Relaxed structures from a DFT study of Zn on Al's site near the interface of amorphous Al2O3 on amorphous InGaZn4O7

They can include metastable forms and reference structures, such as a clean host or a free molecule. Learned potentials proposed many of the starting structures, and made any amorphous part.

A periodic cell (Al103Ga22In22O310Zn89, net moment 1 μB), relaxed in HSE06:
546
Lattice="11 11 0 -11 11 0 0 0 25.5228" pbc="T T T"
Zn 3.567 4.394 0.027
Al -7.382 12.347 0.024
Al 3.619 12.347 0.032
Zn 3.572 15.392 0.04
Zn 0.553 1.342 0.161
O -2.441 7.762 0.161
Zn 0.558 12.344 0.195
O -5.483 14.887 0.154
O 5.519 14.887 0.163
O -2.438 18.758 0.157
Al -0.313 4.587 0.323
Al -0.315 15.591 0.33
Zn 2.231 6.992 0.378
Zn -0.486 7.909 0.419
Zn -5.91 8.633 0.36
Zn 5.089 8.635 0.364
Zn 2.237 17.972 0.352
Zn -0.485 18.91 0.422
Ga -4.36 11.496 0.493
Ga 6.644 11.495 0.495
O -4.003 9.727 0.561
O 7.003 9.726 0.561
In -3.429 5.825 0.66
In -3.428 16.821 0.656
O -7.798 8.842 0.76
O 3.202 8.849 0.765
O 2.998 5.612 1.411
O -4.99 7.202 1.411
O 6.011 7.2 1.405
Zn -2.376 13.278 1.417
Zn 8.618 13.292 1.405
O 2.998 16.617 1.418
O -7.033 12.853 1.681
O 3.962 12.858 1.69
O -0.563 1.55 1.804
O -0.562 12.551 1.832
O -3.226 3.976 2.05
O -0.128 4.473 2.106
O 0.879 7.601 2.083
In 7.752 8.445 2.096
In -3.249 8.453 2.098
O -4.13 12.35 2.1
O 6.875 12.358 2.097
O -3.222 14.965 2.052
O -0.129 15.481 2.113
O 0.877 18.601 2.09
In -5.271 14.189 2.252
In 5.723 14.191 2.258
Zn 4.466 6.516 2.366
Zn 4.465 17.522 2.373
O -2.348 6.584 2.536
O -2.358 17.572 2.531
Zn 1.367 5.695 2.56
Zn -8.618 8.893 2.6
Zn 2.373 8.915 2.61
Zn 1.369 16.699 2.568
Zn -0.255 10.891 2.812
Zn 10.718 10.889 2.761
O -1.46 9.363 2.931
O -1.449 20.345 2.924
O -9.311 10.679 3.029
O 1.694 10.692 3.015
Ga -7.931 11.958 3.04
Zn 0.339 2.782 3.137
Ga 3.064 11.959 3.052
Zn 0.342 13.792 3.154
O -6.12 15.865 3.289
O 4.868 15.87 3.296
Zn -0.508 7.697 3.524
Zn -0.49 18.699 3.541
In -2.056 4.819 3.622
O -7.198 7.912 3.618
O 3.81 7.918 3.597
O -4.043 9.578 3.622
O 6.977 9.586 3.616
In -2.052 15.817 3.624
O 2.185 2.441 3.777
O 4.413 11.017 3.846
O 2.185 13.449 3.793
O -6.599 11.01 3.851
Zn -4.691 11.636 3.855
Zn 6.316 11.649 3.856
O 1.976 5.456 4.426
Zn -5.697 8.925 4.447
Zn 5.309 8.935 4.417
O -5.448 13.535 4.353
O 5.565 13.547 4.351
O 1.964 16.465 4.441
In 3.45 3.847 4.624
Ga -2.362 10.001 4.577
Ga 8.656 10.005 4.573
In 3.441 14.856 4.631
O -0.789 3.376 4.669
O -0.779 14.399 4.684
Zn -5.245 5.702 4.822
O 0.918 8.37 4.85
O -0.73 11.15 4.787
O 10.292 11.152 4.753
Zn -5.218 16.697 4.809
O 0.938 19.383 4.868
O -1.024 6.281 4.99
Zn 2.609 7.321 5.041
O -1.031 17.308 5.003
Zn -9.945 10.335 5.116
Zn 2.621 18.31 5.081
O -3.416 5.013 5.265
Zn 0.971 10.301 5.299
O 7.698 11.426 5.339
O -3.401 15.999 5.275
O -3.328 11.409 5.357
O 6.366 7.352 5.527
O -4.666 7.353 5.552
In 0.399 4.809 5.701
O -2.079 8.595 5.732
Zn -6.731 11.45 5.742
Zn 4.261 11.43 5.743
In 0.392 15.834 5.734
O -2.059 19.627 5.761
Ga -2.89 6.845 5.887
Zn -1.575 12.531 5.942
Zn 9.429 12.536 5.916
Ga -2.86 17.858 5.888
O -6.339 15.629 6.063
O 4.641 15.633 6.079
O -5.887 9.73 6.205
O 5.153 9.736 6.176
O -8.59 11.191 6.205
O 2.415 11.216 6.229
In -4.539 14.202 6.175
In 6.45 14.212 6.18
O 1.825 3.553 6.627
In -0.274 7.905 6.571
In -0.246 18.95 6.594
O 1.81 14.592 6.678
O 3.259 7.755 6.801
Zn -4.346 10.785 6.929
Zn 6.666 10.813 6.906
O 3.254 18.72 6.853
Zn 1.516 1.633 7.02
O -5.615 12.445 7.026
O 5.386 12.451 7.011
Zn 1.537 12.669 7.041
O -2.803 13.444 7.149
O 8.199 13.456 7.138
Zn -5.671 8.121 7.239
Zn 5.327 8.125 7.196
O 0.57 6.14 7.377
O 0.68 9.509 7.408
O 0.564 17.163 7.414
Zn -8.239 9.574 7.468
Zn 2.725 9.567 7.505
O -0.298 1.436 7.58
O -0.286 12.482 7.6
O 0.756 20.416 7.567
O -2.259 6.889 7.697
O -2.259 17.911 7.715
Zn 4.716 5.114 7.938
Zn 4.679 16.115 7.964
Zn 2.356 6.751 8.15
O -4.723 15.042 8.182
O 6.247 15.035 8.183
Zn 2.322 17.8 8.249
Zn -1.294 2.843 8.534
Ga 1.973 3.816 8.48
O -5.403 6.749 8.545
O 5.615 6.761 8.508
O -4.18 9.626 8.467
O 6.803 9.68 8.457
Ga 1.975 14.844 8.533
Zn -6.75 12.174 8.587
Zn 4.249 12.197 8.57
Zn -1.285 13.863 8.556
Zn 0.038 10.84 8.654
Zn 0.051 21.822 8.663
Zn -3.992 13.366 8.806
Zn 7.008 13.372 8.804
Zn -3.666 16.636 8.808
Zn -3.712 5.622 8.854
Zn -0.793 5.707 8.884
O -7.142 10.29 8.927
O 3.84 10.323 8.915
O -8.433 13.117 8.891
O 2.57 13.133 8.902
O 3.121 5.118 9.04
Zn -0.735 16.727 8.96
In 8.353 8.525 9.126
O 3.12 16.129 9.12
In -2.603 8.482 9.16
O 0.363 3.986 9.313
O -2.233 4.463 9.349
O -2.198 15.475 9.347
O 0.406 15.018 9.434
O 2.256 7.885 9.65
O -1.481 10.142 9.717
O 9.523 10.127 9.724
O -5.295 12.397 9.936
O 5.691 12.418 9.935
O 2.4 18.728 9.884
O -0.646 7.184 10.141
Zn -5.257 10.222 10.094
Zn 5.725 10.258 10.081
O 8.574 13.043 10.078
O -2.424 13.052 10.093
O -9.804 10.968 10.268
O 1.178 10.981 10.261
O -0.523 18.125 10.276
O -3.468 7.088 10.425
Zn -5.468 7.28 10.407
Zn 5.565 7.277 10.374
O -3.437 18.1 10.397
In -8.127 9.615 10.702
In 2.863 9.622 10.689
Ga -2.429 11.378 10.833
Ga 8.577 11.379 10.838
Ga 1.036 7.298 10.857
In -8.838 12.691 10.989
In 2.158 12.701 10.984
Ga -2.573 3.679 11.113
Zn 3.508 5.093 11.124
Ga -2.568 14.694 11.113
Ga 1.111 18.269 11.076
O 4.774 8.842 11.186
Zn 3.485 16.117 11.235
Zn 0.388 4.358 11.28
O -6.214 8.85 11.259
Zn -0.201 9.991 11.417
O -3.81 10.396 11.404
O 7.181 10.405 11.387
Ga -5.582 13.46 11.399
Ga 5.413 13.484 11.395
O -4.386 14.887 11.369
O 6.611 14.906 11.362
Zn 0.413 15.41 11.399
Zn -0.193 20.989 11.421
O -7.28 14.179 11.479
O 3.71 14.191 11.502
O 1.691 5.756 11.689
Zn -2.022 6.947 11.737
Zn -2.002 17.968 11.727
O -1.38 4.944 11.832
O -7.502 11.318 11.838
O 3.482 11.314 11.83
O 4.949 6.142 11.905
O -1.395 15.947 11.854
O -6.038 6.145 11.964
O 1.189 8.758 11.967
O 0.731 2.664 12.143
O 1.721 16.774 12.067
O 1.217 19.818 12.055
O -1.215 11.42 12.2
O 9.799 11.434 12.19
O 0.728 13.659 12.159
O -1.555 8.622 12.671
O -1.573 19.648 12.669
Zn -4.51 5.302 12.797
Zn -4.546 16.301 12.781
O -2.54 2.632 12.876
Zn 4.784 7.888 12.944
O -2.528 13.657 12.906
Zn -6.233 7.856 12.997
Zn -3.195 9.591 13.045
Zn 7.777 9.604 13.037
Ga -0.8 1.991 13.143
O -5.357 12.636 13.141
O 5.629 12.653 13.137
Ga -0.808 12.979 13.126
Al -6.854 11.519 13.434
Al 4.12 11.561 13.426
O -2.96 6.217 13.635
O -3.014 17.236 13.622
Zn 2.099 6.065 13.707
Zn 0.116 8.518 13.663
Zn 0.047 19.581 13.704
Zn -1.262 5.276 13.787
O 3.096 7.672 13.814
Zn -1.335 16.303 13.808
O 3.037 18.537 13.895
Al 2.031 17.081 14.038
O -4.609 8.303 14.141
O 6.368 8.371 14.089
Ga -3.882 13.446 14.12
Ga 7.129 13.42 14.119
Zn -6.693 14.235 14.101
Zn 4.32 14.267 14.077
Zn 1.584 2.656 14.179
Zn 1.561 13.719 14.152
O 2.745 15.447 14.249
O 2.704 4.342 14.299
O 0.224 6.658 14.334
O -6.733 9.964 14.345
O -7.78 12.621 14.337
O 3.176 12.692 14.273
O 0.251 17.676 14.261
O 0.23 1.215 14.406
O -0.51 3.674 14.415
O 4.251 10.054 14.379
O 0.179 12.279 14.449
O -0.438 14.77 14.404
O -4.84 15.074 14.353
O 6.198 15.069 14.354
O -3.769 10.635 14.624
O 7.233 10.675 14.613
O 1.253 9.651 14.826
Al 2.883 8.958 14.939
O 1.266 20.621 14.862
Al -3.375 7.29 14.995
Al -8.118 8.919 14.961
Al -3.452 18.325 14.973
Al -5.175 9.741 15.265
Al 5.815 9.798 15.256
Al -10.616 10.992 15.573
Al 0.367 11.006 15.553
O -3.213 12.906 15.776
O 7.813 12.901 15.774
O -1.871 7.78 15.896
O -1.994 18.815 15.872
O 4.267 5.686 16.015
O -1.294 10.43 15.965
O 9.724 10.411 15.959
Al -2.875 11.204 15.995
Al 8.151 11.196 15.987
O 4.381 16.695 16.03
O 1.87 17.026 16.015
Al -0.276 3.752 16.13
Al 2.947 4.399 16.143
Al -0.014 6.769 16.093
Al -0.223 14.784 16.119
Al -5.141 15.801 16.064
Al 5.906 15.758 16.072
Al 0.235 17.708 16.08
O 4.587 14.242 16.168
O -6.419 14.26 16.212
Al 2.988 15.434 16.157
O -4.289 17.412 16.195
O 1.46 3.24 16.297
O 1.7 5.955 16.338
O -4.106 6.347 16.274
O 1.505 14.266 16.273
O -0.976 5.378 16.596
O -7.802 8.418 16.61
O 3.151 8.388 16.583
O -5.661 11.156 16.571
O 5.341 11.177 16.576
O -0.857 16.431 16.616
O -4.593 8.895 16.718
O 6.379 8.925 16.701
O -3.646 4.12 17.021
Al -1.267 9.009 17.006
O -3.598 15.199 16.969
Al -1.278 19.955 16.972
O 0.318 8.223 17.111
O -10.101 11.527 17.085
O 0.899 11.545 17.06
Al -6.163 12.775 17.128
Al 4.836 12.785 17.127
O 0.331 19.194 17.075
O -1.158 2.834 17.279
O -1.161 13.906 17.251
Al 3.492 6.528 17.408
Al 3.502 17.496 17.405
Al -2.532 5.373 17.542
Al 1.618 13 17.536
Al -3.042 13.569 17.522
Al 1.593 1.992 17.566
Al 7.946 13.506 17.556
Al -2.407 16.358 17.564
O -3.257 11.019 17.737
O 7.748 11.044 17.733
Al -4.585 7.469 17.827
Al 6.409 7.455 17.771
Al 1.914 8.664 17.843
Al 1.924 19.655 17.838
O 2.974 4.761 17.935
O 3.081 15.727 17.942
Al -4.909 10.254 17.989
Al 6.089 10.254 17.984
O -7.725 12.534 17.952
O 3.282 12.532 17.952
O 6.151 13.318 18.235
O -4.826 13.355 18.206
O 5.017 6.534 18.42
O -5.989 6.576 18.447
O -3.222 17.595 18.537
O -3.243 6.607 18.612
O 2.407 18.192 18.628
O 2.445 7.235 18.66
O -1.533 9.447 18.697
O -1.522 20.44 18.669
O 2.209 10.051 18.845
O -8.778 10.031 18.851
O 1.088 13.943 18.927
O 1.084 2.942 18.963
Al -0.83 3.083 19.12
O -1.858 4.581 19.097
O -5.028 8.835 19.087
O 5.963 8.81 19.064
O -2.215 12.916 19.087
O 8.764 12.908 19.138
Al -0.801 14.079 19.111
O -1.827 15.584 19.12
O 5.085 11.121 19.341
Al 8.94 11.147 19.25
O -5.908 11.151 19.326
Al -2.064 11.159 19.252
Al -7.67 11.337 19.255
Al 3.329 11.344 19.264
Al 2.478 4.189 19.526
Al 2.509 15.186 19.49
Al -5.255 14.11 19.72
Al 5.73 14.099 19.736
O -4.562 4.692 20.067
O 1.118 5.316 20.081
Al -5.816 5.935 20.083
Al 5.181 5.94 20.075
Al -0.998 8.511 20.079
O -7.054 14.128 20.091
O 3.933 14.105 20.115
O -4.552 15.705 20.056
O 1.135 16.29 20.076
Al -2.834 16.64 20.149
Al -1.001 19.518 20.063
Al -2.821 5.63 20.164
O 0.727 8.426 20.162
O 0.724 19.413 20.15
Al 2.021 6.978 20.348
O -0.332 11.265 20.267
O 10.673 11.259 20.264
Al 2.025 17.956 20.336
Al -9.821 10.146 20.427
Al 1.174 10.159 20.428
O -1.655 6.996 20.477
O -1.699 18.021 20.456
O 3.561 5.582 20.633
Al -5.964 8.643 20.576
Al 5.037 8.652 20.567
O -3.248 10.821 20.562
O 7.75 10.797 20.559
O 3.566 16.58 20.641
O -8.556 11.425 20.788
O 2.442 11.427 20.799
Al 6.104 11.347 20.873
Al -4.898 11.354 20.87
O -0.468 14.028 20.947
O -0.491 3.044 20.958
O -7.691 8.333 20.977
O 3.313 8.342 20.989
O -5.101 13.08 21.143
O -5.15 7.161 21.192
O 5.849 7.162 21.183
O 5.893 13.069 21.16
Al 0.547 4.379 21.427
Al 0.572 15.358 21.428
O -1.474 20.197 21.648
Al -0.261 1.436 21.666
O -1.487 9.195 21.652
O -5.709 9.992 21.656
O 5.297 9.986 21.665
Al -0.254 12.431 21.677
Al -6.743 13.638 21.837
Al 4.246 13.633 21.856
O 2.175 3.77 22.021
O -2.636 5.554 22.029
O 2.188 14.762 22.049
O -2.625 16.556 22.018
O 1.836 6.646 22.143
O 1.833 17.639 22.137
Al -1.972 7.299 22.196
Al -2.596 10.496 22.228
Al 8.404 10.487 22.227
Al -1.977 18.304 22.185
O -10.051 10.079 22.359
O 0.935 10.094 22.365
Al 3.278 5.339 22.503
O -1.767 12.134 22.527
O 9.232 12.128 22.522
Al 3.28 16.335 22.509
Al -8.653 11.325 22.577
Al 2.342 11.326 22.59
Al -8.024 8.066 22.744
Al 2.984 8.068 22.754
O 3.953 12.15 22.78
O -7.044 12.156 22.761
O -6.293 15.083 22.811
O 4.709 15.082 22.823
O 1.065 1.624 22.924
O 1.065 12.627 22.937
O -0.224 4.832 22.965
O -3.37 7.934 23.007
O 7.628 7.943 22.997
O -4.168 11.332 22.982
O 6.836 11.324 22.987
O -0.217 15.817 22.96
Al -5.027 7.215 23.081
Al 5.974 7.219 23.076
O -6.79 6.826 23.162
O 4.213 6.821 23.159
Al -2.052 4.59 23.343
O -0.563 7.502 23.274
Al -2.049 15.593 23.337
O -0.566 18.494 23.263
Al -0.39 9.317 23.372
Al -5.936 10.564 23.379
Al 5.063 10.564 23.384
O -3.446 14.385 23.393
O 7.554 14.382 23.398
Al -0.386 20.31 23.363
O -7.744 9.849 23.476
O 3.253 9.846 23.48
Al -3.105 12.666 23.545
Al 7.895 12.662 23.54
Al 0.815 17.358 23.648
Al 0.821 6.364 23.655
Al 1.645 3.271 23.758
Al 1.644 14.271 23.775
O 8.963 9.947 23.891
O -2.044 9.953 23.893
Al -4.961 15.221 23.993
Al 6.04 15.218 24.001
O 2.273 5.085 24.073
O -5.249 8.869 24.077
O 5.75 8.865 24.081
O 2.274 16.095 24.087
O -4.465 5.879 24.211
O 1.94 7.868 24.219
O -4.459 16.88 24.201
O 1.934 18.872 24.21
Al -3.304 8.89 24.546
Al 7.697 8.889 24.545
O -7.991 13.737 24.754
O 3.012 13.74 24.766
Al -8.882 9.572 24.991
Al 2.117 9.575 24.997
O 0.387 3.168 25.077
O -1.927 4.745 25.12
O 0.296 9.539 25.078
O -5.954 11.412 25.068
O 5.047 11.409 25.077
O 0.39 14.169 25.097
O -1.925 15.746 25.116
O 0.297 20.54 25.074
O -2.992 12.475 25.265
O 8.012 12.471 25.261
O 0.344 6.155 25.418
O 0.341 17.158 25.415
O -8.827 11.321 25.485
O 2.172 11.325 25.478
